Relaxed crystal structures

KNaBi2O4 (C2), relaxed in r2SCAN:
{"group": "C2", "cell": {"a": 7.594, "b": 7.944, "c": 5.898, "beta": 126.7}, "sites": [["Na", "2a", 0, 0.63, 0], ["K", "2b", 0, 0.3924, 0.5], ["Bi", "2a", 0, 0.1436, 0], ["Bi", "2b", 0, 0.9262, 0.5], ["O", "4c", 0.2029, 0.9783, 0.9783], ["O", "4c", 0.7941, 0.0981, 0.5081]]}

RbNaBi2O4 (C2), relaxed in r2SCAN:
{"group": "C2", "cell": {"a": 7.676, "b": 9.049, "c": 5.857, "beta": 127.29}, "sites": [["Na", "2a", 0, 0.64, 0], ["Rb", "2b", 0, 0.4125, 0.5], ["Bi", "2a", 0, 0.1731, 0], ["Bi", "2b", 0, 0.9796, 0.5], ["O", "4c", 0.2049, 1.0341, 0.977], ["O", "4c", 0.7935, 0.1264, 0.5085]]}

NaAgBi2O4 (C2), relaxed in r2SCAN:
{"group": "C2", "cell": {"a": 7.459, "b": 7.322, "c": 5.823, "beta": 127.49}, "sites": [["Na", "2a", 0, 0.63, 0], ["Ag", "2b", 0, 0.3754, 0.5], ["Bi", "2a", 0, 0.1263, 0], ["Bi", "2b", 0, 0.8842, 0.5], ["O", "4c", 0.2082, 0.933, -0.0013], ["O", "4c", 0.7912, 0.0766, 0.5004]]}

NaBiMo2O8 (I-4), relaxed in r2SCAN:
{"group": "I-4", "cell": {"a": 5.258, "c": 11.45}, "sites": [["Na", "2b", 0, 0, 0.5], ["Bi", "2d", 0, 0.5, 0.75], ["Mo", "2a", 0, 0, 0], ["Mo", "2c", 0, 0.5, 0.25], ["O", "8g", 0.2389, 0.1469, 0.0867], ["O", "8g", 0.8457, 0.7415, 0.3325]]}

NaLiBi2O4 (C2), relaxed in r2SCAN:
{"group": "C2", "cell": {"a": 7.153, "b": 7.889, "c": 5.683, "beta": 128.8}, "sites": [["Li", "2a", 0, 0.6, 0], ["Na", "2b", 0, 0.4245, 0.5], ["Bi", "2a", 0, 0.1624, 0], ["Bi", "2b", 0, 0.9315, 0.5], ["O", "4c", 0.231, 0.9972, 1.0025], ["O", "4c", 0.7718, 0.107, 0.4844]]}

NaTlMn2O8 (I-4), relaxed in r2SCAN:
{"group": "I-4", "cell": {"a": 5.23, "c": 12.619}, "sites": [["Na", "2b", 0, 0, 0.5], ["Tl", "2d", 0, 0.5, 0.75], ["Mn", "2a", 0, 0, 0], ["Mn", "2c", 0, 0.5, 0.25], ["O", "8g", 0.2248, 0.1159, 0.0713], ["O", "8g", 0.9163, 0.7374, 0.3225]]}

NaTlTc2O8 (I-4), relaxed in r2SCAN:
{"group": "I-4", "cell": {"a": 5.587, "c": 12.321}, "sites": [["Na", "2b", 0, 0, 0.5], ["Tl", "2d", 0, 0.5, 0.75], ["Tc", "2a", 0, 0, 0], ["Tc", "2c", 0, 0.5, 0.25], ["O", "8g", 0.214, 0.1384, 0.0778], ["O", "8g", 0.8931, 0.7284, 0.33]]}
